Relaxed structures from a DFT study of interstitial B in SiGe (F-43m)

They can include metastable forms and reference structures, such as a clean host or a free molecule. Learned potentials proposed many of the starting structures, and made any amorphous part.

A periodic cell (BGe108Si108, charge -1), relaxed in HSE06:
217
Lattice="-0.0001 0 -16.6403 16.6402 0 0.0001 0 -16.6402 0" pbc="T T T"
Ge 0.063 -11.031 -16.638
Si 9.636 -1.457 -15.56
Si 6.93 -15.27 -15.259
Si 1.396 -15.248 -15.251
Si 4.17 -12.485 -15.252
Si 9.728 -12.48 -15.27
Si 15.336 -12.399 -15.261
Si 6.943 -9.716 -15.252
Si 12.487 -9.698 -15.251
Si 4.149 -6.945 -15.252
Si 9.704 -6.938 -15.26
Si 15.249 -6.924 -15.252
Si 1.377 -4.15 -15.252
Si 6.868 -4.226 -15.256
Si 12.464 -4.164 -15.259
Si 4.156 -1.39 -15.26
Si 15.254 -1.366 -15.27
Si 1.423 -9.67 -15.243
Ge 11.419 -16.315 -15.023
Si 13.029 -14.705 -14.875
Ge 11.017 -2.746 -13.982
Ge 8.348 -0.077 -13.982
Ge 5.554 -13.876 -13.87
Ge 0.027 -13.841 -13.865
Ge 2.793 -11.085 -13.866
Ge 8.335 -11.105 -13.868
Ge 13.893 -11.067 -13.865
Ge 0.009 -8.301 -13.866
Ge 5.551 -8.325 -13.87
Ge 11.094 -8.317 -13.865
Ge 8.306 -5.56 -13.874
Ge 2.769 -5.543 -13.87
Ge 13.858 -5.539 -13.87
Ge 5.534 -2.788 -13.874
Ge 16.629 -2.759 -13.868
Ge 2.777 0 -13.865
Ge 14.047 -16.598 -13.747
Ge 11.136 -13.687 -13.748
Si 9.752 -15.303 -12.6
Si 12.431 -1.342 -12.6
Si 4.168 -15.255 -12.479
Si 1.41 -12.466 -12.472
Si 6.947 -12.494 -12.483
Si 4.174 -9.706 -12.475
Si 9.715 -9.707 -12.474
Si 15.268 -9.684 -12.472
Si 1.388 -6.92 -12.475
Si 6.932 -6.94 -12.478
Si 12.479 -6.926 -12.479
Si 4.154 -4.162 -12.478
Si 9.701 -4.149 -12.521
Si 15.241 -4.147 -12.483
Si 1.387 -1.378 -12.474
Si 6.945 -1.393 -12.521
Si 15.368 -15.209 -12.379
Si 12.525 -12.366 -12.379
Ge 8.36 -13.908 -11.152
Ge 13.827 -2.734 -11.152
Ge 11.099 -16.635 -11.137
Ge 2.79 -13.865 -11.084
Ge 13.885 -13.849 -11.063
Ge 0.007 -11.087 -11.088
Ge 5.564 -11.099 -11.097
Ge 2.777 -8.317 -11.096
Ge 8.323 -8.322 -11.092
Ge 13.869 -8.304 -11.084
Ge 5.546 -5.548 -11.097
Ge 11.087 -5.529 -11.109
Ge 16.635 -5.53 -11.097
Ge 2.772 -2.771 -11.092
Ge 8.319 -2.775 -11.115
Ge 5.565 -0.007 -11.109
Ge 0.065 -16.633 -11.022
Ge 11.101 -11.029 -11.022
Si 6.955 -15.252 -9.73
Si 12.476 -15.258 -9.718
Si 1.433 -15.242 -9.656
Si 4.178 -12.479 -9.703
Si 9.708 -12.498 -9.726
Si 15.268 -12.466 -9.678
Si 1.393 -9.701 -9.703
Si 6.944 -9.714 -9.704
Si 12.492 -9.661 -9.656
Si 4.161 -6.933 -9.707
Si 9.71 -6.928 -9.71
Si 15.255 -6.916 -9.703
Si 1.38 -4.15 -9.704
Si 6.936 -4.158 -9.716
Si 12.482 -4.139 -9.73
Si 4.166 -1.384 -9.71
Si 9.714 -1.38 -9.735
Si 15.237 -1.386 -9.726
Ge 0.011 -13.863 -8.296
Ge 5.567 -13.876 -8.328
Ge 11.093 -13.873 -8.325
Ge 2.781 -11.094 -8.32
Ge 8.328 -11.115 -8.326
Ge 13.871 -11.083 -8.296
Ge 0 -8.313 -8.32
Ge 5.548 -8.327 -8.325
Ge 11.09 -8.298 -8.286
Ge 2.767 -5.546 -8.325
Ge 8.317 -5.548 -8.326
Ge 13.858 -5.527 -8.327
Ge 5.546 -2.777 -8.326
Ge 11.091 -2.767 -8.335
Ge 16.62 -2.766 -8.326
Ge 2.796 -0.004 -8.286
Ge 8.327 -0.003 -8.335
Ge 13.861 -0.001 -8.325
Si 4.187 -15.255 -6.924
Si 9.71 -15.263 -6.933
Si 15.245 -15.255 -6.929
Si 1.4 -12.474 -6.92
Si 6.946 -12.493 -6.928
Si 12.479 -12.489 -6.929
Si 4.164 -9.71 -6.931
Si 9.713 -9.737 -6.926
Si 15.26 -9.694 -6.92
Si 1.384 -6.93 -6.931
Si 6.933 -6.942 -6.939
Si 12.479 -6.907 -6.924
Si 4.152 -4.161 -6.939
Si 9.704 -4.157 -6.945
Si 15.242 -4.148 -6.928
Si 1.357 -1.381 -6.926
Si 6.937 -1.39 -6.945
Si 12.471 -1.384 -6.933
Ge 8.317 -8.345 -5.558
Ge 5.538 -5.556 -5.556
Ge 2.749 -2.777 -5.559
Ge 8.315 -2.779 -5.557
Ge 2.791 -13.87 -5.546
Ge 8.326 -13.883 -5.534
Ge 13.859 -13.876 -5.537
Ge 0.006 -11.088 -5.537
Ge 5.551 -11.105 -5.549
Ge 11.09 -11.132 -5.516
Ge 2.771 -8.323 -5.548
Ge 13.864 -8.303 -5.545
Ge 11.085 -5.534 -5.543
Ge 16.629 -5.543 -5.549
Ge 13.851 -2.768 -5.534
Ge 5.56 -0.009 -5.543
Ge 11.086 -0.008 -5.533
Ge 16.603 -0.004 -5.516
Si 1.389 -15.253 -4.171
Si 4.174 -12.487 -4.151
Si 15.253 -12.481 -4.163
Si 6.939 -9.728 -4.158
Si 12.481 -9.705 -4.171
Si 9.701 -6.953 -4.184
Si 4.155 -6.939 -4.159
Si 15.247 -6.92 -4.151
Si 1.366 -4.155 -4.158
Si 6.923 -4.171 -4.175
Si 4.141 -1.393 -4.184
Si 9.69 -1.404 -4.154
Si 6.943 -15.274 -4.148
Si 12.474 -15.26 -4.14
Si 9.722 -12.544 -4.105
Si 1.391 -9.703 -4.15
Si 12.46 -4.151 -4.148
Si 15.191 -1.372 -4.105
Ge 0.008 -13.868 -2.784
Ge 5.564 -13.877 -2.766
Ge 2.781 -11.1 -2.772
Ge 8.328 -11.118 -2.767
Ge 13.866 -11.086 -2.784
Ge 5.544 -8.339 -2.779
Ge 11.092 -8.322 -2.784
Ge 16.635 -8.313 -2.772
Ge 2.755 -5.55 -2.779
Ge 8.303 -5.584 -2.804
Ge 13.857 -5.53 -2.766
Ge 5.51 -2.791 -2.804
Ge 11.079 -2.775 -2.754
Ge 16.616 -2.766 -2.767
Ge 2.772 -0.002 -2.784
Ge 8.319 -0.014 -2.755
Ge 11.072 -13.975 -2.679
Ge 13.759 -0.022 -2.679
Si 4.161 -15.262 -1.393
Si 15.261 -15.266 -1.412
Si 1.391 -12.478 -1.384
Si 6.988 -12.534 -1.365
Si 12.468 -12.473 -1.412
Si 4.173 -9.725 -1.38
Si 9.71 -9.711 -1.395
Si 15.257 -9.703 -1.384
Si 6.923 -6.952 -1.395
Si 1.369 -6.921 -1.38
Si 12.473 -6.933 -1.393
Si 4.142 -4.171 -1.395
Si 9.673 -4.201 -1.425
Si 15.2 -4.106 -1.365
Si 1.383 -1.384 -1.395
Si 6.892 -1.421 -1.426
Si 9.808 -15.517 -1.252
Si 12.217 -1.286 -1.252
B 10.757 -0.337 -0.22
Ge 14.02 -13.714 -0.098
Ge 8.186 -2.907 -0.07
Ge 0.01 -16.628 -0.006
Ge 8.399 -13.965 -0.002
Ge 2.781 -13.867 -0.004
Ge 5.578 -11.124 0
Ge 11.107 -11.084 -0.006
Ge 2.783 -8.311 -0.007
Ge 8.321 -8.328 -0.006
Ge 13.867 -8.313 -0.004
Ge 5.509 -5.585 -0.014
Ge 11.08 -5.549 -0.014
Ge 16.611 -5.516 0
Ge 2.766 -2.773 -0.006
Ge 13.769 -2.695 -0.002
Ge 5.545 -0.014 -0.014

A periodic cell (BGe108Si108, net moment 1 μB), relaxed in HSE06:
217
Lattice="-0.0001 0 -16.6403 16.6402 0 0.0001 0 -16.6402 0" pbc="T T T"
Ge 2.741 -13.866 -16.609
Ge 13.886 -13.874 -16.622
Ge 16.636 -11.089 -16.633
Ge 5.552 -5.554 -16.637
Ge 2.778 -2.78 -16.634
Ge 13.863 -2.779 -16.634
Ge 0.004 -0.009 -16.618
Si 6.934 -15.256 -15.254
Si 12.476 -15.255 -15.253
Si 4.168 -12.483 -15.261
Si 9.706 -12.48 -15.256
Si 1.39 -9.705 -15.255
Si 6.936 -9.709 -15.261
Si 12.47 -9.704 -15.259
Si 4.16 -6.933 -15.253
Si 9.701 -6.945 -15.266
Si 15.252 -6.934 -15.254
Si 1.386 -4.162 -15.251
Si 6.933 -4.16 -15.25
Si 9.704 -1.387 -15.254
Si 1.381 -15.26 -15.228
Si 15.252 -12.477 -15.247
Si 12.475 -4.164 -15.25
Si 4.166 -1.392 -15.249
Si 15.245 -1.391 -15.244
Ge 5.55 -13.867 -13.867
Ge 11.09 -13.867 -13.866
Ge 16.628 -13.867 -13.875
Ge 2.783 -11.091 -13.877
Ge 8.32 -11.093 -13.868
Ge 13.856 -11.09 -13.871
Ge 0 -8.319 -13.869
Ge 5.552 -8.316 -13.874
Ge 11.089 -8.318 -13.869
Ge 2.774 -5.545 -13.866
Ge 8.323 -5.546 -13.867
Ge 13.867 -5.547 -13.867
Ge 0.001 -2.774 -13.864
Ge 5.553 -2.771 -13.857
Ge 11.088 -2.775 -13.866
Ge 2.787 -0.003 -13.857
Ge 8.32 0 -13.864
Ge 13.856 -0.004 -13.863
Si 4.171 -15.252 -12.471
Si 9.706 -15.253 -12.476
Si 15.26 -15.258 -12.495
Si 1.37 -12.474 -12.514
Si 6.934 -12.478 -12.479
Si 12.477 -12.479 -12.481
Si 4.165 -9.7 -12.488
Si 9.705 -9.706 -12.479
Si 15.245 -9.702 -12.488
Si 1.386 -6.931 -12.482
Si 6.934 -6.93 -12.48
Si 12.475 -6.929 -12.484
Si 4.162 -4.159 -12.479
Si 15.252 -4.159 -12.48
Si 9.7 -4.147 -12.467
Si 1.394 -1.389 -12.479
Si 6.937 -1.38 -12.467
Si 12.468 -1.389 -12.475
Ge 5.566 -16.627 -11.067
Ge 2.727 -13.872 -11.14
Ge 8.318 -13.866 -11.089
Ge 13.894 -13.86 -11.121
Ge 0.004 -11.084 -11.113
Ge 5.54 -11.091 -11.101
Ge 11.092 -11.091 -11.089
Ge 2.778 -8.314 -11.1
Ge 8.315 -8.322 -11.092
Ge 13.863 -8.314 -11.099
Ge 0.001 -5.543 -11.094
Ge 5.553 -5.537 -11.091
Ge 11.088 -5.545 -11.095
Ge 2.782 -2.77 -11.09
Ge 13.86 -2.776 -11.096
Ge 8.331 -2.741 -11.062
Ge 11.086 -0.002 -11.084
Ge 16.638 -0.006 -11.102
Si 12.53 -15.264 -9.755
Si 4.075 -12.461 -9.78
Si 1.378 -15.258 -9.717
Si 6.941 -15.223 -9.667
Si 9.714 -12.491 -9.703
Si 15.272 -12.475 -9.725
Si 1.375 -9.69 -9.721
Si 6.934 -9.715 -9.702
Si 12.486 -9.704 -9.708
Si 4.166 -6.929 -9.712
Si 9.704 -6.934 -9.707
Si 15.245 -6.924 -9.712
Si 1.394 -4.159 -9.709
Si 12.468 -4.155 -9.709
Si 6.937 -4.146 -9.7
Si 4.166 -1.38 -9.701
Si 15.257 -1.395 -9.716
Si 9.683 -1.323 -9.643
Ge 5.427 -13.848 -8.412
Ge 11.215 -13.83 -8.39
Ge 0.001 -13.867 -8.328
Ge 2.746 -11.08 -8.335
Ge 8.324 -11.106 -8.307
Ge 13.91 -11.071 -8.339
Ge 0.004 -8.297 -8.33
Ge 5.544 -8.319 -8.321
Ge 11.09 -8.324 -8.322
Ge 2.787 -5.537 -8.323
Ge 8.32 -5.544 -8.32
Ge 13.856 -5.543 -8.324
Ge 11.085 -2.764 -8.322
Ge 16.638 -2.781 -8.327
Ge 5.566 -2.747 -8.306
Ge 2.76 -0.003 -8.324
Ge 13.881 -0.007 -8.327
Ge 8.354 -16.501 -8.181
Si 6.682 -12.349 -7.06
Si 12.545 -12.455 -6.954
Si 4.139 -15.255 -6.935
Si 15.263 -15.258 -6.938
Si 9.99 -15.193 -6.874
Si 1.378 -12.475 -6.939
Si 4.1 -9.66 -6.946
Si 9.715 -9.712 -6.922
Si 15.274 -9.686 -6.939
Si 1.381 -6.908 -6.94
Si 6.935 -6.934 -6.936
Si 12.476 -6.933 -6.935
Si 4.171 -4.151 -6.932
Si 9.706 -4.155 -6.933
Si 15.26 -4.174 -6.938
Si 1.378 -1.397 -6.938
Si 12.53 -1.434 -6.944
Si 6.941 -1.347 -6.903
Ge 7.482 -14.132 -5.811
Ge 11.189 -11.045 -5.573
Ge 13.886 -8.302 -5.554
Ge 2.727 -2.82 -5.552
Ge 2.754 -13.869 -5.549
B 9.415 -13.869 -5.548
Ge 13.886 -13.868 -5.548
Ge 0.001 -11.086 -5.547
Ge 5.451 -11.019 -5.532
Ge 2.741 -8.289 -5.546
Ge 8.32 -8.323 -5.549
Ge 16.628 -5.555 -5.547
Ge 5.55 -5.547 -5.547
Ge 11.09 -5.546 -5.547
Ge 8.318 -2.769 -5.546
Ge 13.894 -2.8 -5.541
Ge 5.427 -0.092 -5.527
Ge 11.214 -0.069 -5.51
Ge 0.001 -0.008 -5.547
Si 1.378 -15.259 -4.155
Si 4.123 -12.475 -4.155
Si 9.913 -12.535 -4.214
Si 15.262 -12.477 -4.157
Si 1.377 -9.696 -4.157
Si 6.943 -9.727 -4.173
Si 12.52 -9.672 -4.155
Si 4.168 -6.941 -4.163
Si 9.706 -6.935 -4.161
Si 15.252 -6.927 -4.157
Si 1.37 -4.194 -4.154
Si 6.934 -4.159 -4.158
Si 12.477 -4.16 -4.159
Si 9.714 -1.383 -4.171
Si 15.272 -1.405 -4.155
Si 12.545 -15.274 -4.135
Si 4.075 -1.46 -4.14
Si 6.681 -15.38 -4.028
Ge 8.348 -11.198 -2.877
Ge 8.324 -16.627 -2.785
Ge 0.001 -13.867 -2.766
Ge 2.755 -11.085 -2.765
Ge 13.879 -11.089 -2.769
Ge 5.559 -8.335 -2.778
Ge 11.089 -8.328 -2.776
Ge 16.636 -8.313 -2.769
Ge 2.783 -5.557 -2.771
Ge 13.856 -5.55 -2.77
Ge 8.32 -5.548 -2.773
Ge 0.004 -2.793 -2.764
Ge 5.54 -2.78 -2.771
Ge 11.092 -2.768 -2.771
Ge 2.746 -0.014 -2.759
Ge 13.91 -0.019 -2.751
Ge 5.45 -13.852 -2.698
Ge 11.189 -13.893 -2.725
Si 15.274 -15.259 -1.366
Si 9.715 -15.242 -1.392
Si 1.378 -12.477 -1.376
Si 6.943 -12.493 -1.407
Si 12.52 -12.475 -1.352
Si 9.693 -9.762 -1.442
Si 4.163 -9.709 -1.389
Si 15.256 -9.701 -1.381
Si 1.39 -6.934 -1.385
Si 6.936 -6.941 -1.389
Si 12.47 -6.939 -1.384
Si 4.165 -4.168 -1.38
Si 9.705 -4.159 -1.386
Si 15.246 -4.168 -1.382
Si 1.375 -1.401 -1.37
Si 6.934 -1.382 -1.395
Si 12.486 -1.388 -1.384
Si 4.1 -15.266 -1.34
Ge 8.32 -13.869 -0.003
Ge 5.559 -11.098 -0.015
Ge 11.089 -11.096 -0.008
Ge 2.777 -8.321 -0.001
Ge 8.328 -8.35 -0.029
Ge 13.862 -8.319 0.001
Ge 0 -5.549 0.001
Ge 11.089 -5.548 0.002
Ge 8.315 -2.772 -0.002
Ge 5.544 -0.001 0.001
Ge 11.09 -0.002 -0.004

A periodic cell (BGe108Si108, charge +1), relaxed in HSE06:
217
Lattice="-0.0001 0 -16.6403 16.6402 0 0.0001 0 -16.6402 0" pbc="T T T"
Ge 5.566 -16.636 -16.636
Ge 2.77 -13.854 -16.622
Ge 5.547 -11.094 -16.638
Ge 2.775 -8.328 -16.634
Ge 8.321 -8.321 -16.638
Ge 5.553 -5.553 -16.61
Ge 16.636 -5.566 -16.636
Ge 11.094 -5.548 -16.638
Ge 8.328 -2.776 -16.634
Ge 13.854 -2.77 -16.622
Ge 2.672 -2.672 -16.593
Si 1.388 -15.294 -15.294
Si 12.487 -15.257 -15.257
Si 9.711 -12.481 -15.253
Si 15.256 -12.488 -15.257
Si 1.385 -9.711 -15.251
Si 6.934 -9.707 -15.252
Si 12.48 -9.711 -15.253
Si 9.707 -6.934 -15.252
Si 9.711 -1.385 -15.251
Si 15.294 -1.388 -15.294
Si 6.942 -15.245 -15.246
Si 4.163 -12.472 -15.244
Si 4.157 -6.941 -15.244
Si 15.245 -6.942 -15.245
Si 1.347 -4.164 -15.242
Si 6.941 -4.157 -15.244
Si 12.472 -4.164 -15.244
Si 4.164 -1.347 -15.242
Ge 2.77 -16.622 -13.854
Ge 0.002 -13.895 -13.896
Ge 5.549 -13.863 -13.863
Ge 11.099 -13.869 -13.87
Ge 2.772 -11.092 -13.862
Ge 8.323 -11.094 -13.867
Ge 13.869 -11.099 -13.87
Ge -0.001 -8.324 -13.865
Ge 5.548 -8.325 -13.861
Ge 11.094 -8.323 -13.867
Ge 2.778 -5.537 -13.873
Ge 8.325 -5.548 -13.861
Ge 13.863 -5.549 -13.863
Ge 5.537 -2.778 -13.873
Ge 11.092 -2.772 -13.861
Ge 16.622 -2.77 -13.854
Ge 8.324 0 -13.865
Ge 13.895 -0.002 -13.896
Si 9.711 -15.253 -12.481
Si 15.257 -15.257 -12.488
Si 4.163 -15.243 -12.472
Si 1.385 -12.498 -12.498
Si 6.937 -12.478 -12.478
Si 12.481 -12.481 -12.481
Si 4.159 -9.707 -12.475
Si 9.707 -9.707 -12.479
Si 15.253 -9.711 -12.481
Si 1.383 -6.928 -12.486
Si 6.934 -6.934 -12.478
Si 12.478 -6.937 -12.478
Si 4.158 -4.158 -12.476
Si 9.707 -4.159 -12.475
Si 15.243 -4.163 -12.472
Si 1.387 -1.387 -12.481
Si 6.928 -1.383 -12.486
Si 12.498 -1.385 -12.498
Ge 5.547 -16.638 -11.094
Ge 2.772 -13.861 -11.092
Ge 8.323 -13.867 -11.094
Ge 13.869 -13.869 -11.099
Ge 0.001 -11.104 -11.104
Ge 5.548 -11.092 -11.092
Ge 11.094 -11.094 -11.095
Ge 2.771 -8.317 -11.096
Ge 8.321 -8.321 -11.093
Ge 13.867 -8.323 -11.094
Ge 5.547 -5.547 -11.092
Ge 11.092 -5.548 -11.092
Ge 16.638 -5.547 -11.094
Ge 2.771 -2.772 -11.092
Ge 8.317 -2.772 -11.096
Ge 13.861 -2.772 -11.092
Ge 0 0 -11.097
Ge 11.104 -0.001 -11.104
Si 1.385 -15.25 -9.712
Si 6.934 -15.252 -9.707
Si 12.48 -15.253 -9.711
Si 4.159 -12.475 -9.708
Si 9.707 -12.479 -9.707
Si 15.253 -12.481 -9.711
Si 1.384 -9.711 -9.712
Si 6.934 -9.706 -9.707
Si 12.479 -9.707 -9.707
Si 4.159 -6.935 -9.707
Si 9.706 -6.934 -9.706
Si 15.252 -6.934 -9.707
Si 1.385 -4.16 -9.709
Si 6.935 -4.159 -9.707
Si 12.475 -4.159 -9.708
Si 4.16 -1.385 -9.709
Si 9.711 -1.384 -9.712
Si 15.25 -1.385 -9.711
Ge 2.775 -16.633 -8.328
Ge 8.321 -16.638 -8.321
Ge -0.001 -13.865 -8.324
Ge 5.548 -13.861 -8.325
Ge 11.093 -13.867 -8.323
Ge 2.772 -11.096 -8.317
Ge 8.321 -11.093 -8.321
Ge 13.867 -11.094 -8.323
Ge 5.546 -8.321 -8.321
Ge 11.092 -8.321 -8.321
Ge 16.638 -8.321 -8.321
Ge 2.769 -5.549 -8.324
Ge 8.321 -5.546 -8.321
Ge 13.861 -5.548 -8.325
Ge 5.549 -2.769 -8.323
Ge 11.095 -2.772 -8.317
Ge 16.633 -2.775 -8.328
Ge 13.865 0.001 -8.324
Si 1.38 -1.38 -6.955
Si 9.707 -15.252 -6.935
Si 4.157 -15.244 -6.941
Si 15.245 -15.245 -6.942
Si 1.383 -12.486 -6.928
Si 6.934 -12.478 -6.934
Si 12.478 -12.478 -6.937
Si 4.159 -9.707 -6.935
Si 9.706 -9.706 -6.934
Si 15.252 -9.707 -6.935
Si 1.386 -6.931 -6.931
Si 6.935 -6.935 -6.935
Si 12.478 -6.934 -6.934
Si 4.169 -4.169 -6.947
Si 9.707 -4.159 -6.935
Si 15.244 -4.157 -6.941
Si 6.931 -1.386 -6.931
Si 12.486 -1.383 -6.928
Ge 5.553 -16.61 -5.553
Ge 16.636 -16.636 -5.566
Ge 16.61 -5.553 -5.553
Ge 2.772 -2.772 -5.582
Ge 11.094 -16.638 -5.548
Ge 2.778 -13.873 -5.537
Ge 8.324 -13.861 -5.548
Ge 13.863 -13.863 -5.549
Ge 5.547 -11.092 -5.547
Ge 11.092 -11.092 -5.548
Ge 16.638 -11.094 -5.548
Ge 2.769 -8.323 -5.549
Ge 8.321 -8.321 -5.546
Ge 13.861 -8.325 -5.548
Ge 5.549 -5.549 -5.549
Ge 11.092 -5.547 -5.547
Ge 8.323 -2.769 -5.549
Ge 13.872 -2.778 -5.537
Si 1.347 -15.242 -4.164
Si 6.941 -15.244 -4.157
Si 12.472 -15.243 -4.164
Si 4.158 -12.476 -4.158
Si 9.707 -12.475 -4.159
Si 15.243 -12.472 -4.164
Si 1.385 -9.709 -4.161
Si 6.935 -9.707 -4.159
Si 12.475 -9.707 -4.159
Si 4.169 -6.947 -4.169
Si 9.707 -6.935 -4.159
Si 15.244 -6.941 -4.157
Si 6.947 -4.169 -4.169
Si 12.476 -4.158 -4.158
Si 9.709 -1.385 -4.161
Si 15.242 -1.347 -4.164
Si 1.364 -4.146 -4.146
Si 4.146 -1.364 -4.146
Ge 8.328 -16.633 -2.776
Ge 13.854 -16.622 -2.77
Ge 5.537 -13.873 -2.778
Ge 11.092 -13.861 -2.772
Ge 16.622 -13.854 -2.77
Ge 2.772 -11.092 -2.772
Ge 8.317 -11.096 -2.772
Ge 13.861 -11.092 -2.772
Ge 5.549 -8.323 -2.769
Ge 11.096 -8.317 -2.772
Ge 16.633 -8.328 -2.776
Ge 2.772 -5.582 -2.772
Ge 8.324 -5.549 -2.769
Ge 13.873 -5.537 -2.778
Ge 5.582 -2.772 -2.772
Ge 11.092 -2.772 -2.772
Ge 2.672 -16.593 -2.672
Ge 16.593 -2.672 -2.672
Si 2.518 -2.518 -2.518
Si 9.711 -15.25 -1.385
Si 15.294 -15.294 -1.388
Si 1.387 -12.481 -1.388
Si 6.928 -12.486 -1.384
Si 12.498 -12.498 -1.385
Si 4.161 -9.709 -1.385
Si 9.711 -9.711 -1.384
Si 15.25 -9.711 -1.385
Si 1.38 -6.955 -1.38
Si 6.931 -6.931 -1.386
Si 12.486 -6.928 -1.383
Si 9.709 -4.161 -1.385
Si 4.146 -4.146 -1.364
B 1.355 -1.355 -1.355
Si 6.955 -1.38 -1.38
Si 12.481 -1.387 -1.387
Si 4.164 -15.242 -1.347
Si 15.242 -4.164 -1.347
Ge 0.118 -0.117 -0.118
Ge 8.324 -13.865 0
Ge 13.895 -13.895 -0.002
Ge 0 -11.096 0
Ge 11.104 -11.104 -0.001
Ge 13.865 -8.324 0
Ge 11.096 0 0
